Relaxed point defects in Sc3S4 (I4/mmm)

Each is one defect in a periodic cell, named by the atoms that it adds and removes. Nearby atoms may have rearranged, and its site needn't be the most stable one. Unless it was free, the lattice is the bulk crystal's, which may come from another functional.

One interstitial He atom (HeS8Sc6), relaxed in r2SCAN with the lattice free:
15
Lattice="0 0 10.3048 2.6001 -2.6001 -15.4573 5.2007 5.2007 0" pbc="T T T"
Sc 2.708 0.004 -7.785
Sc 5.3 2.597 -7.785
S 2.763 0.001 -5.209
S 5.303 2.542 -5.209
Sc 2.708 0.004 -2.633
Sc 5.3 2.597 -2.633
Sc 0.103 0 -0.056
S 2.704 0.059 -0.056
S 5.245 2.6 -0.056
S 0.103 0 2.491
S 2.704 2.601 2.54
He 0.103 0 5.096
Sc 2.704 2.601 5.096
S 0.103 0 7.701
S 2.704 2.601 7.653
